Relaxed point defects in Zr (P63/mmc)

Each is one defect in a periodic cell, named by the atoms that it adds and removes. Nearby atoms may have rearranged, and its site needn't be the most stable one. Unless it was free, the lattice is the bulk crystal's, which may come from another functional.

One Zr vacancy (Zr47), relaxed in r2SCAN:
47
Lattice="0 0 10.3051 9.7365 5.6214 0 -9.7365 5.6214 0" pbc="T T T"
Zr -3.229 1.914 1.288
Zr 3.229 1.914 1.288
Zr -4.877 4.689 1.288
Zr -1.649 4.65 1.288
Zr 1.649 4.65 1.288
Zr 4.877 4.689 1.288
Zr -3.246 7.495 1.288
Zr 0 7.485 1.288
Zr 3.246 7.495 1.288
Zr -1.58 10.3 1.288
Zr 1.58 10.3 1.288
Zr -1.606 0.947 3.84
Zr 1.606 0.947 3.84
Zr 0 3.728 3.84
Zr -3.246 3.748 3.875
Zr 3.246 3.748 3.875
Zr -1.624 6.532 3.86
Zr 1.624 6.532 3.86
Zr -4.89 6.573 3.86
Zr 4.89 6.573 3.86
Zr -3.222 9.381 3.86
Zr 0 9.368 3.875
Zr 3.222 9.381 3.86
Zr -3.218 1.857 6.441
Zr 0 1.874 6.441
Zr 3.218 1.857 6.441
Zr -8.113 4.716 6.441
Zr -4.861 4.68 6.441
Zr -1.595 4.669 6.441
Zr 1.595 4.669 6.441
Zr 4.861 4.68 6.441
Zr 8.113 4.716 6.441
Zr -3.246 7.495 6.441
Zr 0 7.504 6.441
Zr 3.246 7.495 6.441
Zr -1.606 0.947 9.042
Zr 1.606 0.947 9.042
Zr -3.246 3.748 9.006
Zr 0 3.728 9.042
Zr 3.246 3.748 9.006
Zr -1.624 6.532 9.021
Zr 1.624 6.532 9.021
Zr -4.89 6.573 9.021
Zr 4.89 6.573 9.021
Zr -3.222 9.381 9.021
Zr 0 9.368 9.006
Zr 3.222 9.381 9.021
